Relaxed crystal structures

PrNb6Sn6 (P6/mmm), relaxed in r2SCAN:
{"group": "P6/mmm", "cell": {"a": 5.807, "c": 9.635}, "sites": [["Pr", "1a", 0, 0, 0], ["Nb", "6i", 0.5, 0, 0.2507], ["Sn", "2c", "1/3", "2/3", 0], ["Sn", "2d", "1/3", "2/3", 0.5], ["Sn", "2e", 0, 0, 0.3313]]}

Nb5CuSn3 (P63/mcm), relaxed in BEEF-vdW:
{"group": "P6_3/mcm", "cell": {"a": 8.318, "c": 5.617}, "sites": [["Nb", "4d", "1/3", "2/3", 0], ["Nb", "6g", 0.2681, 0, 0.25], ["Sn", "6g", 0.6149, 0, 0.25], ["Cu", "2b", 0, 0, 0]]}

Nb5AlSn3 (P63/mcm), relaxed in r2SCAN:
{"group": "P6_3/mcm", "cell": {"a": 8.336, "c": 5.585}, "sites": [["Nb", "4d", "1/3", "2/3", 0], ["Nb", "6g", 0.2702, 0, 0.25], ["Sn", "6g", 0.6109, 0, 0.25], ["Al", "2b", 0, 0, 0]]}

Nb5NiSn3 (P63/mcm), relaxed in r2SCAN:
{"group": "P6_3/mcm", "cell": {"a": 8.274, "c": 5.536}, "sites": [["Nb", "4d", "1/3", "2/3", 0], ["Nb", "6g", 0.26, 0, 0.25], ["Sn", "6g", 0.6111, 0, 0.25], ["Ni", "2b", 0, 0, 0]]}

Nb10Ni2Sn6O (P-62m), no spin, relaxed in r2SCAN:
{"group": "P-62m", "cell": {"a": 8.294, "c": 5.665}, "sites": [["Nb", "3f", 0.256, 0, 0], ["Nb", "3g", 0.7245, 0, 0.5], ["Nb", "4h", "1/3", "2/3", 0.2518], ["Ni", "2e", 0, 0, 0.3094], ["Sn", "3f", 0.6069, 0, 0], ["Sn", "3g", 0.38, 0, 0.5], ["O", "1a", 0, 0, 0]]}

Nb20Al4Sn12O (P-62m), no spin, relaxed in r2SCAN:
{"group": "P-62m", "cell": {"a": 8.355, "c": 11.271}, "sites": [["Nb", "3f", 0.2701, 0, 0], ["Nb", "6i", 0.7252, 0, 0.2555], ["Nb", "3g", 0.273, 0, 0.5], ["Nb", "4h", "1/3", "2/3", 0.123], ["Nb", "4h", "1/3", "2/3", 0.3744], ["Sn", "3f", 0.6155, 0, 0], ["Sn", "6i", 0.3873, 0, 0.2487], ["Sn", "3g", 0.6098, 0, 0.5], ["Al", "2e", 0, 0, 0.1522], ["Al", "2e", 0, 0, 0.3811], ["O", "1a", 0, 0, 0]]}

Nb30Al6Sn18O (P-62m), no spin, relaxed in r2SCAN:
{"group": "P-62m", "cell": {"a": 8.35, "c": 16.853}, "sites": [["Nb", "3f", 0.2699, 0, 0], ["Nb", "6i", 0.7249, 0, 0.1709], ["Nb", "6i", 0.2719, 0, 0.3347], ["Nb", "3g", 0.7302, 0, 0.5], ["Nb", "4h", "1/3", "2/3", 0.0824], ["Nb", "4h", "1/3", "2/3", 0.25], ["Nb", "4h", "1/3", "2/3", 0.417], ["Sn", "3f", 0.6152, 0, 0], ["Sn", "6i", 0.387, 0, 0.1663], ["Sn", "6i", 0.6105, 0, 0.3348], ["Sn", "3g", 0.3896, 0, 0.5], ["Al", "2e", 0, 0, 0.1018], ["Al", "2e", 0, 0, 0.2548], ["Al", "2e", 0, 0, 0.4169], ["O", "1a", 0, 0, 0]]}

Nb5Sn3Ge (P63/mcm), relaxed in r2SCAN:
{"group": "P6_3/mcm", "cell": {"a": 8.358, "c": 5.567}, "sites": [["Nb", "4d", "1/3", "2/3", 0], ["Nb", "6g", 0.2659, 0, 0.25], ["Sn", "6g", 0.6062, 0, 0.25], ["Ge", "2b", 0, 0, 0]]}

ThNb6Sn6 (P6/mmm), relaxed in r2SCAN:
{"group": "P6/mmm", "cell": {"a": 5.809, "c": 9.587}, "sites": [["Th", "1a", 0, 0, 0], ["Nb", "6i", 0.5, 0, 0.2488], ["Sn", "2c", "1/3", "2/3", 0], ["Sn", "2d", "1/3", "2/3", 0.5], ["Sn", "2e", 0, 0, 0.3428]]}

Nb5AlSn3 (Imm2), relaxed in r2SCAN:
{"group": "Imm2", "cell": {"a": 3.686, "b": 10.646, "c": 8.931}, "sites": [["Nb", "2a", 0, 0, 0], ["Nb", "4d", 0, 0.3396, 0.321], ["Nb", "4d", 0, 0.3464, 0.6773], ["Al", "2a", 0, 0, 0.3392], ["Sn", "2a", 0, 0, 0.6528], ["Sn", "4d", 0, 0.2938, 0.9978]]}

Nb5AlSn3 (Cmcm), relaxed in r2SCAN:
{"group": "Cmcm", "cell": {"a": 14.672, "b": 8.279, "c": 5.623}, "sites": [["Nb", "8e", 0.3404, 0, 0], ["Nb", "4c", 0, 0.2911, 0.25], ["Nb", "8g", 0.1385, 0.849, 0.25], ["Al", "4c", 0, 0.6099, 0.25], ["Sn", "8g", 0.3061, 0.6892, 0.25], ["Sn", "4a", 0, 0, 0]]}
